Relaxed structures: Ir(001) on LaInO3(100) (orthorhombic perovskite structure)

The metal film is strained to fit the substrate, and the learned potential PET-MAD placed it. DFT then relaxed the substrate's upper half and the film's two nearest planes, with the rest of the film rigid.

The substrate's slab alone (8 In, 8 La and 24 O atoms), relaxed in r2SCAN+rVV10:
40
Lattice="0 5.7177 0 -8.2191 0 0 0 0 29.1053" pbc="T T F"
O -8.079 1.949 5.5
O -4.254 1.949 5.5
O -6.166 5.07 6.036
La -2.057 2.728 6.146
In -8.105 0.088 6.436
In -4.227 0.088 6.436
O -2.057 0.398 6.503
La -6.167 2.8 6.546
O -3.632 4.03 7.494
O -0.48 4.03 7.493
O -7.757 1.063 8.28
O -4.57 1.062 8.282
O -6.165 3.534 9.017
La -2.056 5.594 8.975
In -8.184 2.884 9.303
In -4.146 2.883 9.303
O -2.055 2.26 9.425
La -6.165 0.092 9.751
O -3.622 4.599 10.513
O -0.487 4.599 10.513
O -7.732 1.74 11.127
O -4.597 1.74 11.127
La -2.055 2.95 11.89
O -6.165 5.118 12.215
In -4.075 0.024 12.337
In -0.036 0.024 12.337
O -2.056 0.674 12.623
La -6.167 2.735 12.666
O -3.646 3.923 13.36
O -0.459 3.92 13.357
O -7.742 1.171 14.145
O -4.59 1.171 14.146
O -6.167 3.256 15.138
La -2.059 5.659 15.092
In -3.996 2.947 15.204
In -0.119 2.947 15.203
La -6.167 5.587 15.493
O -2.057 2.211 15.603
O -3.97 4.809 16.14
O -0.145 4.808 16.139

The strained film alone (24 Ir atoms), relaxed in r2SCAN+rVV10:
24
Lattice="0 5.7177 0 -8.2191 0 0 0 0 29.1053" pbc="T T F"
Ir -7.307 2.506 18.493
Ir -4.568 2.506 18.493
Ir -1.828 2.506 18.493
Ir -7.307 5.365 18.493
Ir -4.568 5.365 18.493
Ir -1.828 5.365 18.493
Ir -5.937 1.076 20.242
Ir -3.197 1.076 20.242
Ir -0.457 1.076 20.242
Ir -5.937 3.935 20.242
Ir -3.197 3.935 20.242
Ir -0.457 3.935 20.242
Ir -7.306 2.507 22.125
Ir -4.566 2.507 22.125
Ir -1.827 2.507 22.125
Ir -7.306 5.366 22.125
Ir -4.566 5.366 22.125
Ir -1.827 5.366 22.125
Ir -5.936 1.078 24.042
Ir -3.197 1.078 24.042
Ir -0.457 1.078 24.042
Ir -5.936 3.936 24.042
Ir -3.197 3.936 24.042
Ir -0.457 3.936 24.042
